Relaxed point defects in KBa3MgTa3N8 (P21/c)

Each is one defect in a periodic cell, named by the atoms that it adds and removes. Nearby atoms may have rearranged, and its site needn't be the most stable one. Unless it was free, the lattice is the bulk crystal's, which may come from another functional.

Ta in place of one N atom (Ba24K8Mg8N63Ta25, charge +3, atomic moments summing to 0.6 μB), loosely relaxed in r2SCAN:
128
Lattice="11.8548 0 -0.0008 0 11.9948 0 -0.2337 0 16.4497" pbc="T T T"
N 3.339 3.855 0.087
N 9.475 4.086 0.249
N 11.5 8.843 0.396
N 5.486 8.73 0.572
Ba 10.283 11.1 0.736
Ba 4.42 11.154 0.69
Ta 1.382 8.919 1.058
Mg 1.696 3.512 1.161
Mg 7.619 3.599 1.166
Ba 4.53 6.235 1.176
Ta 7.251 8.953 1.191
N 1.709 10.884 1.326
N 7.547 10.924 1.336
N 0.512 5.124 1.632
Ba 10.186 7.082 1.888
N 1.649 1.84 2.236
N 7.745 1.84 2.229
N 6.64 5.011 2.246
Ba 4.725 2.901 2.611
Ta 1.314 0.079 2.85
Ba 10.546 2.913 2.766
N 1.359 7.933 2.811
Ta 7.275 0.119 2.869
N 7.568 7.985 2.903
N 5.327 0.095 3.148
N 11.231 0.027 3.202
Ta 1.42 6.045 3.178
K 3.956 9.079 3.41
N 3.263 5.5 3.579
Ta 7.36 6.146 3.564
N 9.135 5.471 4.047
K 9.762 9.332 3.973
N 2.386 11.618 4.438
N 8.29 11.614 4.494
Ta 4.261 0.151 4.808
K 7.532 3.025 4.847
N 0.406 5.765 4.798
Ta 10.168 0.171 4.862
K 1.719 2.995 4.881
N 6.202 6.208 5.135
N 4.36 2.02 5.321
N 10.174 2.043 5.349
Ta 4.252 6.049 5.286
Ta 10.408 5.953 5.465
Ba 1.023 8.823 5.568
Ba 6.766 9.016 5.686
N 3.739 7.75 5.879
N 10.241 7.712 6.118
N 4.945 11.024 6.166
N 10.873 11.037 6.196
N 3.986 4.849 6.81
Ba 1.392 0.209 7.025
N 10.158 4.839 7.045
Ba 7.363 0.335 7.072
Ta 4.497 2.925 7.081
Ta 10.429 2.856 7.135
Mg 3.978 9.439 7.077
Mg 10.055 9.46 7.247
Ba 1.38 5.119 7.536
Ba 7.388 5.276 7.484
N 0.364 2.7 7.7
N 6.28 2.922 7.707
N 2.206 9.804 7.938
N 8.17 9.853 7.922
N 3.419 2.096 8.426
N 9.303 2.071 8.452
N 5.34 9.036 8.599
Ba 4.186 6.741 8.917
Ba 10.297 6.733 9.028
N 11.201 9.218 8.96
Mg 1.615 2.443 9.318
Mg 7.542 2.566 9.319
Ta 7.1 9.067 9.292
Ta 1.185 9.077 9.375
Ba 4.377 11.661 9.367
Ba 10.315 11.732 9.418
N 1.441 7.087 9.525
N 7.643 7.168 9.587
N 0.726 0.943 10.359
N 6.628 1.066 10.365
N 1.718 4.216 10.418
N 7.813 4.285 10.416
Ba 4.613 3.039 10.744
Ba 10.549 2.977 10.826
N 7.131 10.038 11.03
Ta 1.311 5.925 11.092
Ta 7.313 5.954 11.074
N 1.642 9.985 11.078
N 5.36 5.865 11.276
K 9.781 8.867 11.543
K 4.185 8.981 11.635
Ta 1.554 11.84 11.64
Ta 7.378 11.877 11.629
N 11.284 5.884 11.712
N 9.302 0.267 11.967
N 3.391 0.517 11.986
N 2.495 6.547 12.542
N 8.355 6.433 12.751
K 1.696 2.888 12.882
K 7.206 2.983 12.911
Ta 4.318 5.893 12.925
Ta 10.06 5.622 13.184
N 0.474 11.796 13.3
N 6.386 11.98 13.336
N 9.768 3.695 13.379
Ta 10.377 11.74 13.547
N 4.195 4.05 13.565
Ta 4.43 11.981 13.589
Ba 1.092 9.11 13.746
Ba 6.978 9.169 13.848
N 9.998 9.962 14.055
N 4.006 10.252 14.201
N 5.031 7.023 14.261
N 10.661 6.377 14.919
Ta 10.228 2.882 15.046
N 10.135 0.916 15.148
N 4.104 1.164 15.14
Ba 1.792 5.804 15.064
Ta 4.393 3.129 15.3
Ba 7.266 5.831 15.315
Mg 9.998 8.36 15.34
Mg 4.11 8.521 15.31
Ba 1.357 0.81 15.721
Ba 7.263 0.937 15.773
N 6.139 3.348 15.99
N 2.292 8.161 16.172
N 8.228 8.252 16.343
Ta 10.874 5 16.389

Ta in place of one N atom (Ba24K8Mg8N63Ta25, charge +1, atomic moments summing to 0.6 μB), loosely relaxed in r2SCAN:
128
Lattice="11.8548 0 -0.0008 0 11.9948 0 -0.2337 0 16.4497" pbc="T T T"
N 3.296 3.833 0.07
N 9.467 4.134 0.333
N 11.425 8.855 0.489
N 5.434 8.74 0.625
Ba 10.266 11.145 0.748
Ba 4.385 11.179 0.675
Mg 1.617 3.499 1.124
Ba 4.571 6.184 1.134
Ta 1.342 8.925 1.068
Mg 7.614 3.615 1.186
Ta 7.23 8.938 1.179
N 1.673 10.898 1.314
N 7.543 10.909 1.316
N 0.534 5.147 1.673
Ba 10.115 6.949 1.788
N 7.738 1.829 2.234
N 1.778 1.837 2.274
N 6.613 4.981 2.323
Ba 4.659 2.87 2.579
Ba 10.536 2.944 2.709
Ta 7.278 0.101 2.849
N 1.394 7.952 2.823
Ta 1.351 0.089 2.855
N 7.572 7.978 2.894
N 5.332 0.061 3.159
N 11.264 0.09 3.203
Ta 1.432 6.056 3.185
K 3.978 9.041 3.369
N 3.299 5.523 3.593
Ta 7.356 6.153 3.589
K 9.868 9.304 3.851
N 9.136 5.466 4.062
N 2.4 11.553 4.445
N 8.32 11.568 4.453
Ta 4.263 0.133 4.811
Ta 10.177 0.175 4.845
K 7.507 3.038 4.8
N 0.422 5.8 4.829
K 1.707 3.016 4.855
N 6.227 6.249 5.178
N 4.323 2.01 5.313
Ta 4.274 6.062 5.293
N 10.113 2.036 5.382
Ta 10.413 5.969 5.467
Ba 1.046 8.812 5.557
Ba 6.814 9.05 5.656
N 3.741 7.755 5.896
N 10.219 7.728 6.108
N 4.965 11.036 6.187
N 10.89 11.036 6.178
N 4.007 4.845 6.815
Ba 1.415 0.206 7.021
Ba 7.413 0.359 7.028
Ta 4.498 2.912 7.069
N 10.174 4.85 7.054
Mg 3.994 9.444 7.084
Ta 10.435 2.863 7.152
Mg 10.058 9.464 7.237
Ba 1.398 5.11 7.527
Ba 7.402 5.266 7.489
N 0.385 2.692 7.676
N 6.293 2.89 7.674
N 2.206 9.792 7.936
N 8.175 9.891 7.91
N 3.424 2.086 8.418
N 9.318 2.076 8.476
N 5.336 9.049 8.625
Ba 4.191 6.752 8.926
N 11.196 9.215 8.961
Ba 10.322 6.707 9.068
Mg 1.613 2.445 9.318
Mg 7.536 2.568 9.309
Ta 7.113 9.084 9.28
Ta 1.181 9.066 9.371
Ba 4.427 11.685 9.362
Ba 10.324 11.731 9.434
N 1.42 7.075 9.521
N 7.661 7.187 9.557
N 0.727 0.949 10.369
N 6.639 1.079 10.376
N 1.864 4.212 10.406
N 7.788 4.297 10.383
Ba 4.592 3.089 10.739
Ba 10.464 2.945 10.937
N 7.163 10.051 11.018
Ta 1.353 5.894 11.088
Ta 7.332 5.978 11.062
N 1.637 9.971 11.073
N 5.38 5.922 11.3
K 9.766 8.859 11.578
K 4.183 8.993 11.636
Ta 1.564 11.828 11.636
Ta 7.395 11.887 11.637
N 11.355 5.743 11.735
N 9.312 0.286 11.975
N 3.406 0.495 11.956
N 2.516 6.574 12.531
N 8.411 6.479 12.679
K 1.679 2.891 12.881
K 7.102 2.984 12.907
Ta 4.331 5.917 12.946
Ta 10.09 5.584 13.222
N 0.502 11.77 13.297
N 6.381 11.979 13.324
N 9.565 3.717 13.4
N 4.193 4.063 13.555
Ta 10.397 11.744 13.563
Ta 4.427 11.971 13.58
Ba 1.062 9.073 13.75
Ba 6.96 9.16 13.867
N 10.016 9.966 14.077
N 4.041 10.236 14.199
N 5.037 7.024 14.304
N 10.654 6.422 14.935
N 4.098 1.165 15.114
Ta 10.055 2.891 15.095
Ba 1.778 5.778 15.058
N 10.224 0.893 15.156
Ba 7.345 5.756 15.246
Ta 4.361 3.132 15.299
Mg 4.08 8.519 15.339
Mg 9.981 8.361 15.369
Ba 1.286 0.895 15.719
Ba 7.24 0.982 15.752
N 6.076 3.388 16.048
N 2.227 8.181 16.148
Ta 10.927 4.96 16.347
N 8.154 8.218 16.294

Ta in place of one N atom (Ba24K8Mg8N63Ta25, charge +5, atomic moments summing to 0.7 μB), loosely relaxed in r2SCAN:
128
Lattice="11.8548 0 -0.0008 0 11.9948 0 -0.2337 0 16.4497" pbc="T T T"
N 9.475 3.941 0.168
N 11.47 8.575 0.256
N 5.59 8.375 0.545
Ba 4.291 10.522 0.706
Ba 10.221 10.957 0.651
Mg 1.642 3.469 1.023
Mg 7.627 3.557 1.029
Ta 1.273 8.766 1.081
Ba 4.473 6.107 1.159
Ta 7.319 8.791 1.202
N 1.462 10.765 1.184
Ta 4.035 1.579 1.313
Ba 10.271 6.379 1.314
N 7.366 10.821 1.374
N 2.247 1.626 1.883
N 7.818 1.766 2.044
N 6.817 5.027 2.148
N 0.834 4.839 2.179
Ba 10.496 3.037 2.574
Ta 1.336 11.966 2.653
Ta 7.185 0.186 2.78
N 5.1 0.668 2.757
N 11.309 0.245 2.944
N 1.229 7.91 2.868
N 7.73 7.954 2.947
Ta 1.524 6.076 3.442
Ta 7.592 6.093 3.497
K 4.009 8.814 3.539
K 10.211 9.038 3.581
Ba 5.105 3.534 3.676
N 3.46 5.754 3.756
N 9.392 5.398 3.895
N 2.343 11.355 4.186
N 8.288 11.837 4.376
Ta 4.128 0.126 4.521
Ta 10.243 0.195 4.655
K 1.427 3.001 4.777
K 8.001 2.905 5.005
N 6.385 5.944 5.048
N 0.554 5.94 5.129
N 10.507 1.972 5.354
Ta 4.45 6.105 5.447
N 5.117 10.845 5.437
Ta 10.465 5.995 5.463
N 3.929 1.737 5.553
Ba 1.091 8.823 5.669
Ba 7.107 8.791 5.664
N 11.006 10.918 5.788
N 4.142 7.815 6.095
N 10.075 7.75 6.052
Ba 1.342 0.291 6.942
N 4.105 4.785 6.862
Mg 4.195 9.686 6.921
Ba 7.088 0.092 7.048
N 10.166 4.855 7.022
Ta 10.479 2.87 7.141
Mg 10.148 9.61 7.077
Ta 4.393 2.807 7.195
N 6.239 2.651 7.527
Ba 1.443 5.111 7.638
Ba 7.392 5.061 7.56
N 0.349 2.693 7.847
N 2.437 9.946 7.908
N 8.424 9.864 8.124
N 9.224 2.115 8.365
N 5.48 9.585 8.497
N 3.412 2.086 8.651
N 11.402 9.47 8.719
Ba 4.27 7.043 8.848
Ba 10.118 7.09 8.881
Mg 7.411 2.439 9.272
Ta 1.323 9.225 9.291
Ta 7.115 9.198 9.339
Mg 1.591 2.49 9.464
N 1.557 7.238 9.499
N 7.226 7.186 9.461
Ba 10.204 11.827 9.486
Ba 4.137 11.639 9.658
N 7.473 4.247 10.343
N 6.46 1.012 10.359
N 1.664 4.327 10.442
N 0.621 1.113 10.587
Ba 10.509 3.207 10.697
Ba 4.586 3.06 10.944
Ta 1.207 6.045 11.023
Ta 7.037 5.96 10.996
N 1.789 10.166 10.988
N 11.086 5.953 11.174
N 7.152 10.048 11.152
N 5.091 5.841 11.349
K 9.861 9.077 11.695
Ta 7.213 11.924 11.684
K 4.18 8.913 11.768
Ta 1.374 11.891 11.789
N 9.069 0.533 11.998
N 3.044 0.627 12.601
N 8.153 6.473 12.562
N 2.222 6.543 12.693
Ta 10.042 5.955 12.826
K 7.624 3.024 12.919
K 1.379 3.113 12.941
Ta 4.043 5.834 12.997
N 0.119 11.538 13.25
N 6.145 0.085 13.37
N 10.2 4.151 13.585
Ta 10.081 11.924 13.584
N 3.914 3.983 13.719
Ba 1.133 8.998 13.712
Ba 6.893 9.183 13.873
Ta 4.299 11.973 13.934
N 10.849 7.216 13.96
N 4.981 6.911 14.203
N 9.384 10.338 14.318
N 3.996 10.172 14.412
N 10.051 1.189 15.099
Ba 7.282 5.832 15.161
Ba 0.947 5.889 15.178
Mg 9.902 8.505 15.167
Ta 4.425 3.033 15.302
Ta 10.375 3.161 15.281
Mg 4.073 8.261 15.295
Ba 1.127 0.689 15.471
N 4.114 1.052 15.725
Ba 7.357 0.838 15.767
N 0.367 3.221 15.795
N 6.147 3.351 15.82
N 8.274 8.134 16.334
N 2.357 8.036 16.352

Ta in place of one N atom (Ba24K8Mg8N63Ta25, charge -1, atomic moments summing to 0.7 μB), loosely relaxed in r2SCAN:
128
Lattice="11.8548 0 -0.0008 0 11.9948 0 -0.2337 0 16.4497" pbc="T T T"
N 9.612 3.835 0.416
N 3.988 3.808 0.468
N 11.27 8.959 0.477
N 5.374 8.896 0.618
Ta 11.742 3.847 0.67
Ba 4.341 11.402 0.789
Ba 10.44 11.503 0.888
Mg 7.676 3.441 0.982
Ba 10.095 6.543 1.137
Ta 1.201 8.883 1.081
Ta 7.212 8.953 1.065
Ba 4.48 6.28 1.152
N 7.672 10.896 1.249
Mg 2.343 3.073 1.29
N 1.654 10.798 1.412
N 6.861 5.032 2.024
N 1.08 4.637 2.054
N 7.707 1.806 2.338
N 2.65 1.455 2.458
Ba 5.068 2.908 2.829
N 1.244 7.814 2.777
N 7.543 8.008 2.789
Ta 7.39 11.993 2.841
Ta 1.587 11.987 2.965
Ba 10.156 2.954 3.07
K 3.956 8.974 3.295
N 5.501 11.919 3.306
N 11.542 0.409 3.403
Ta 1.546 5.999 3.364
Ta 7.512 6.159 3.385
K 10.087 9.009 3.477
N 3.445 5.727 3.718
N 9.356 5.609 3.822
N 8.54 11.328 4.313
N 2.516 11.215 4.526
K 1.62 2.932 4.684
Ta 4.292 0.083 4.844
Ta 10.285 0.074 4.881
K 7.49 3.123 4.995
N 0.545 5.774 5.023
N 6.414 6.061 5.021
N 4.192 1.964 5.398
Ta 10.469 5.991 5.405
Ta 4.485 6.115 5.361
Ba 6.923 9.035 5.467
Ba 1.123 8.815 5.609
N 9.849 1.811 5.65
N 10.241 7.739 6.038
N 4.134 7.852 5.984
N 11.086 10.931 6.135
N 5.091 11.123 6.244
N 10.045 4.833 6.933
N 4.177 4.902 6.88
Ba 1.437 0.21 7.05
Ba 7.442 0.336 6.988
Ta 4.496 2.92 7.102
Mg 10.084 9.482 7.135
Mg 4.124 9.574 7.126
Ta 10.36 2.865 7.231
Ba 1.471 5.025 7.543
Ba 7.32 5.23 7.544
N 0.343 2.679 7.644
N 6.315 2.789 7.61
N 8.181 9.829 7.8
N 2.267 9.775 7.943
N 3.381 2.234 8.495
N 9.323 2.196 8.674
N 5.287 9.304 8.826
Ba 10.172 6.84 8.927
Ba 4.189 6.94 8.893
N 11.195 9.259 8.885
Ta 7.119 9.148 9.248
Ta 1.167 9.072 9.341
Mg 1.527 2.442 9.352
Mg 7.447 2.545 9.354
Ba 4.286 11.788 9.446
N 1.453 7.081 9.465
N 7.398 7.179 9.463
Ba 10.172 11.723 9.498
N 0.622 0.892 10.288
N 6.49 1.053 10.338
N 7.399 4.304 10.412
N 1.586 4.182 10.48
Ba 4.559 3.175 10.852
N 7.501 10.11 10.927
Ba 10.549 3.061 10.993
Ta 1.17 5.938 11.043
Ta 7.056 6.043 11.03
N 1.558 9.966 11.057
N 11.082 5.956 11.323
N 5.116 6.061 11.367
K 9.932 8.947 11.645
Ta 1.422 11.825 11.626
Ta 7.327 11.927 11.604
K 4.039 8.987 11.682
N 3.231 0.568 11.999
N 9.136 0.641 11.987
N 2.222 6.509 12.621
N 8.131 6.587 12.597
K 7.363 2.987 12.899
K 1.702 2.918 13.023
Ta 4.078 5.957 13.041
Ta 9.991 5.978 12.967
N 0.278 11.769 13.209
N 6.182 11.821 13.197
N 9.898 4.124 13.522
Ta 10.165 11.908 13.53
Ta 4.251 11.959 13.589
N 4.157 4.112 13.675
Ba 6.858 9.089 13.708
Ba 0.976 9.04 13.776
N 9.487 10.24 14.049
N 10.769 7.139 14.233
N 3.737 10.257 14.196
N 4.837 7.094 14.335
N 10.041 1.052 15.093
N 4.045 1.171 15.128
Ba 1.21 5.76 15.146
Ba 7.114 5.776 15.102
Ta 9.923 3.045 15.179
Mg 9.82 8.655 15.273
Ta 4.553 3.084 15.351
Mg 3.928 8.601 15.405
Ba 7.284 0.623 15.558
Ba 1.098 0.75 15.647
N 6.426 3.15 15.663
N 7.999 8.117 16.126
N 2.089 8.104 16.199

Ta in place of one N atom (Ba24K8Mg8N63Ta25, charge -3, atomic moments summing to 0.5 μB), loosely relaxed in r2SCAN:
128
Lattice="11.8548 0 -0.0008 0 11.9948 0 -0.2337 0 16.4497" pbc="T T T"
N 9.417 3.947 0.162
N 11.342 8.619 0.474
N 5.429 8.58 0.669
Ba 10.331 11.069 0.657
Ba 4.524 11.062 0.936
Ta 3.574 1.69 0.984
Mg 7.577 3.532 0.963
Mg 1.639 3.593 0.99
Ta 1.282 8.768 1.036
Ba 4.406 6.033 1.119
N 1.501 10.719 1.149
Ba 10.263 6.233 1.237
Ta 7.252 8.834 1.164
N 7.574 10.807 1.363
N 1.67 1.813 2.028
N 6.808 5.102 2.045
N 0.743 5.005 2.148
N 7.928 1.841 2.247
Ba 10.727 2.776 2.389
Ta 1.504 11.96 2.659
Ta 7.46 0.107 2.868
N 1.492 7.974 2.852
N 7.633 8.009 2.934
N 11.401 11.967 3.105
Ba 5.16 3.017 3.2
Ta 1.551 6.13 3.424
Ta 7.527 6.143 3.443
K 4.081 8.847 3.425
K 10.127 9.049 3.444
N 5.625 0.182 3.477
N 9.366 5.521 3.83
N 3.44 5.609 3.774
N 2.489 11.269 4.246
K 1.611 3.059 4.544
N 8.516 11.553 4.462
Ta 4.232 0.041 4.826
Ta 10.381 0.125 4.767
K 8.076 3.078 4.775
N 0.532 6.069 5.105
N 6.432 6.091 5.086
N 10.531 2.003 5.321
Ta 4.485 6.03 5.407
Ta 10.443 6.059 5.398
Ba 1.098 8.982 5.524
N 3.863 1.816 5.57
Ba 6.973 8.899 5.591
N 10.038 7.793 6.023
N 4.06 7.736 6.063
N 11.093 10.999 6.108
N 4.999 10.946 6.165
Ba 7.3 0.207 6.921
Ba 1.497 0.409 6.927
N 4.188 4.817 6.934
N 10.124 4.865 6.927
Ta 10.5 2.895 7.095
Mg 10.069 9.563 7.124
Ta 4.45 2.836 7.165
Mg 4.066 9.472 7.169
N 6.301 2.65 7.529
Ba 7.372 5.04 7.501
Ba 1.472 5.165 7.503
N 0.38 2.805 7.811
N 2.213 9.941 7.871
N 8.185 9.771 7.969
N 9.274 2.119 8.349
N 3.446 2.159 8.643
Ba 10.065 6.969 8.872
N 5.226 9.221 8.865
N 11.206 9.335 8.88
Ba 4.249 6.761 8.999
Mg 7.439 2.413 9.271
Ta 1.198 9.168 9.288
Mg 1.621 2.55 9.437
N 1.497 7.179 9.399
Ta 7.039 9.075 9.356
N 7.269 7.08 9.503
Ba 4.18 11.69 9.534
Ba 10.235 11.795 9.457
N 6.501 0.949 10.32
N 0.616 1.08 10.411
N 7.609 4.163 10.377
N 1.697 4.319 10.503
Ba 10.522 3.162 10.74
Ta 7.09 5.853 11.041
Ta 1.188 6.063 10.991
N 1.669 10.115 10.958
Ba 4.582 2.979 11.109
N 7.293 9.975 11.104
N 11.075 5.982 11.196
N 5.173 5.664 11.443
K 9.882 9.001 11.707
Ta 1.412 11.918 11.675
Ta 7.283 11.858 11.652
K 4.119 9.083 11.773
N 9.153 0.476 11.955
N 3.172 0.624 12.223
N 2.243 6.761 12.512
N 8.172 6.431 12.587
Ta 10.057 5.915 12.876
K 7.619 2.895 12.998
Ta 4.019 6.035 13.041
K 1.459 2.993 13.059
N 0.203 11.731 13.191
N 6.227 11.929 13.293
N 10.185 4.067 13.48
Ta 10.143 11.923 13.59
Ta 4.287 0.068 13.804
Ba 1.045 9.089 13.774
Ba 6.859 9.25 13.9
N 3.628 4.477 14.107
N 10.834 7.117 14.089
N 4.936 7.28 14.104
N 9.628 10.234 14.238
N 3.838 10.298 14.316
N 9.915 1.164 15.102
Ba 1.161 5.727 15.059
Ba 7.108 5.853 15.103
Ta 4.464 3.079 15.288
Ta 10.257 3.145 15.253
Mg 9.891 8.46 15.277
Mg 3.973 8.525 15.41
N 4.043 1.043 15.527
Ba 1.142 0.718 15.607
N 6.299 3.377 15.559
Ba 7.126 0.839 15.791
N 0.162 3.294 15.855
N 2.166 7.944 16.148
N 8.118 8.116 16.232

Ta in place of one Ba atom (Ba23K8Mg8N64Ta25, charge +3), loosely relaxed in r2SCAN:
128
Lattice="11.8548 0 -0.0008 0 11.9948 0 -0.2337 0 16.4497" pbc="T T T"
N 3.564 3.616 0.226
N 9.546 3.966 0.25
N 5.286 8.744 0.581
N 11.265 8.735 0.666
Ba 4.511 11.246 0.754
Ba 10.329 11.231 0.767
Mg 1.691 3.699 0.993
Ta 1.226 8.728 1.015
Ta 7.162 8.841 1
Mg 7.735 3.402 1.136
Ba 4.423 6.132 1.105
N 1.689 10.678 1.173
N 7.504 10.803 1.237
Ba 10.515 6.2 1.366
N 1.533 1.678 1.927
N 6.739 4.906 2.095
N 8.039 1.661 2.187
N 0.757 4.788 2.393
Ba 10.676 2.763 2.73
Ba 4.762 2.981 2.668
N 1.452 7.853 2.723
N 7.533 7.9 2.694
Ta 1.357 11.947 2.715
Ta 7.393 0.004 2.809
N 5.471 0.204 3.174
N 11.336 11.889 3.227
Ta 7.509 6.073 3.374
K 3.988 9.019 3.409
K 10.017 8.973 3.427
Ta 1.567 6.044 3.516
N 3.455 5.535 3.777
N 9.358 5.479 3.782
N 2.487 11.573 4.28
N 8.41 11.355 4.39
K 1.624 2.908 4.732
K 7.654 3.053 4.742
Ta 4.302 0.196 4.772
Ta 10.227 0.014 4.854
N 6.444 6.077 5.028
N 0.528 6.089 5.183
N 4.205 2.056 5.32
N 10.119 1.878 5.426
Ta 10.406 6.004 5.397
Ta 4.511 6.079 5.373
Ba 6.981 8.918 5.51
Ba 1.03 8.89 5.642
N 9.958 7.722 5.984
N 4.136 7.825 5.986
N 10.979 10.971 6.231
N 4.995 11.12 6.159
Ba 7.394 0.293 6.892
N 10.06 4.822 6.925
N 4.264 4.929 6.954
Ba 1.444 0.237 7.104
Ta 4.508 2.937 7.076
Ta 10.414 2.865 7.144
Mg 10.005 9.412 7.124
Mg 4.116 9.568 7.142
Ba 7.313 5.148 7.513
N 0.375 2.786 7.638
Ba 1.48 5.137 7.567
N 6.288 2.687 7.677
N 8.17 9.854 7.868
N 2.252 9.67 8.035
N 3.367 2.25 8.434
N 9.352 2.16 8.587
N 11.18 9.077 8.83
Ba 4.191 6.979 8.882
N 5.303 9.37 8.864
Ba 10.07 6.733 8.973
Mg 1.569 2.499 9.306
Ta 7.124 9.159 9.3
Ba 4.54 11.933 9.343
Mg 7.492 2.526 9.366
Ta 1.109 9.012 9.426
Ba 10.145 11.614 9.4
N 7.311 7.159 9.489
N 1.515 7.069 9.812
N 0.679 0.888 10.127
N 7.308 4.336 10.45
N 6.635 1.108 10.56
N 1.632 4.143 10.59
Ba 4.603 3.213 10.78
Ba 10.577 2.882 10.936
N 7.621 10.126 10.966
Ta 6.999 6.076 11.07
Ta 1.141 5.806 11.245
N 1.241 9.996 11.157
N 11.039 5.694 11.378
N 5.055 6.199 11.528
K 3.918 9.064 11.502
Ta 1.469 11.898 11.512
K 10.022 9.081 11.75
Ta 7.423 11.885 11.755
N 3.371 0.354 11.88
N 9.21 0.61 12.267
N 8.25 6.648 12.57
K 7.303 2.979 12.917
Ta 9.982 5.905 12.977
K 1.796 2.963 13.148
N 0.483 0.216 13.188
Ta 4.075 5.806 13.199
N 1.977 6.065 13.158
N 6.267 11.627 13.343
Ta 4.32 11.813 13.549
N 4.445 3.96 13.564
Ta 10.468 0.184 13.718
N 9.653 4.152 13.677
Ba 6.69 8.87 13.714
Ba 0.978 9.469 13.819
N 3.698 10.139 14.228
N 11.055 7.015 14.274
N 10.203 10.434 14.424
N 4.832 6.835 14.548
Ta 0.882 6.189 14.839
N 4.099 1.07 15.025
N 10.433 1.458 15.26
Ta 4.515 2.991 15.32
Ta 10.449 3.458 15.317
Ba 7.265 5.599 15.274
Mg 3.837 8.412 15.373
Mg 9.911 8.579 15.379
Ba 7.399 0.752 15.625
N 0.38 4.42 15.587
Ba 1.47 0.897 15.789
N 6.29 3.069 15.943
N 1.786 7.558 15.939
N 8 8.169 15.989

Ta in place of one Ba atom (Ba23K8Mg8N64Ta25, charge +2, atomic moments summing to 0.6 μB), loosely relaxed in r2SCAN:
128
Lattice="11.8548 0 -0.0008 0 11.9948 0 -0.2337 0 16.4497" pbc="T T T"
N 3.573 3.601 0.227
N 9.555 3.956 0.253
N 5.263 8.757 0.59
N 11.255 8.756 0.677
Ba 4.497 11.251 0.746
Ba 10.326 11.233 0.764
Mg 1.692 3.702 0.978
Ta 1.226 8.73 0.982
Ta 7.14 8.851 1.006
Mg 7.737 3.409 1.13
Ba 4.422 6.132 1.069
N 1.689 10.692 1.17
N 7.494 10.814 1.239
Ba 10.568 6.19 1.338
N 1.531 1.68 1.924
N 6.74 4.91 2.099
N 8.019 1.673 2.199
N 0.775 4.769 2.408
Ba 10.68 2.768 2.719
Ba 4.766 2.987 2.668
N 1.473 7.824 2.686
N 7.509 7.912 2.706
Ta 1.354 11.949 2.711
Ta 7.383 0.01 2.813
N 5.459 0.198 3.183
N 11.329 11.9 3.218
Ta 7.516 6.08 3.368
K 3.984 9.01 3.393
K 10.015 8.967 3.407
Ta 1.585 6.038 3.516
N 3.474 5.532 3.784
N 9.374 5.497 3.764
N 2.477 11.577 4.289
N 8.407 11.358 4.389
K 1.619 2.907 4.739
K 7.666 3.07 4.742
Ta 10.228 0.014 4.847
Ta 4.291 0.197 4.78
N 6.459 6.069 5.034
N 0.543 6.096 5.188
N 4.202 2.06 5.325
N 10.124 1.878 5.424
Ta 10.418 6.01 5.386
Ta 4.524 6.08 5.38
Ba 6.976 8.921 5.505
Ba 1.036 8.891 5.641
N 9.968 7.729 5.967
N 4.149 7.83 5.98
N 10.988 10.966 6.217
N 4.984 11.125 6.171
Ba 7.397 0.302 6.889
N 10.054 4.819 6.907
N 4.26 4.935 6.965
Ba 1.425 0.23 7.136
Ta 4.504 2.942 7.082
Ta 10.415 2.865 7.142
Mg 10.007 9.414 7.119
Mg 4.12 9.561 7.152
Ba 7.317 5.151 7.528
Ba 1.473 5.148 7.603
N 6.284 2.69 7.68
N 0.374 2.793 7.652
N 8.166 9.862 7.853
N 2.255 9.645 8.043
N 3.362 2.26 8.441
N 9.342 2.153 8.571
N 11.175 9.084 8.827
Ba 4.194 6.978 8.916
N 5.303 9.365 8.874
Ba 10.085 6.73 8.967
Mg 1.566 2.507 9.332
Ta 7.131 9.162 9.294
Mg 7.49 2.527 9.369
Ta 1.101 9 9.436
Ba 10.141 11.606 9.427
Ba 4.537 11.932 9.354
N 7.344 7.17 9.49
N 1.503 7.068 9.858
N 0.682 0.876 10.121
N 7.318 4.337 10.442
N 6.626 1.112 10.561
N 1.627 4.14 10.629
Ba 4.607 3.239 10.784
Ba 10.566 2.901 10.932
N 7.646 10.14 10.944
Ta 7.046 6.083 11.079
N 1.227 9.995 11.158
N 10.986 5.677 11.288
Ta 1.112 5.797 11.304
N 5.112 6.232 11.55
K 3.874 9.032 11.527
Ta 1.464 11.892 11.517
K 10 9.04 11.771
Ta 7.423 11.887 11.752
N 3.369 0.34 11.873
N 9.205 0.62 12.263
N 8.292 6.639 12.575
K 7.294 2.981 12.911
Ta 10.052 5.874 12.976
N 2.086 6.142 13.136
N 0.48 0.214 13.192
K 1.812 2.967 13.158
Ta 4.121 5.821 13.214
N 6.269 11.615 13.336
Ta 4.322 11.804 13.542
N 4.451 3.951 13.562
Ta 10.462 0.184 13.716
N 9.622 4.127 13.678
Ba 6.679 8.853 13.711
Ba 0.948 9.438 13.826
N 3.702 10.133 14.216
N 10.97 7.056 14.337
N 10.174 10.442 14.427
N 4.866 6.836 14.586
Ta 0.82 6.133 14.748
N 4.11 1.063 15.02
Ba 7.324 5.597 15.248
N 10.429 1.442 15.264
Ta 4.525 2.986 15.314
Ta 10.447 3.447 15.304
Mg 3.8 8.402 15.366
Mg 9.888 8.583 15.39
Ba 7.397 0.744 15.615
N 0.377 4.389 15.596
Ba 1.47 0.909 15.782
N 6.301 3.066 15.937
N 1.736 7.586 15.885
N 7.972 8.183 15.997
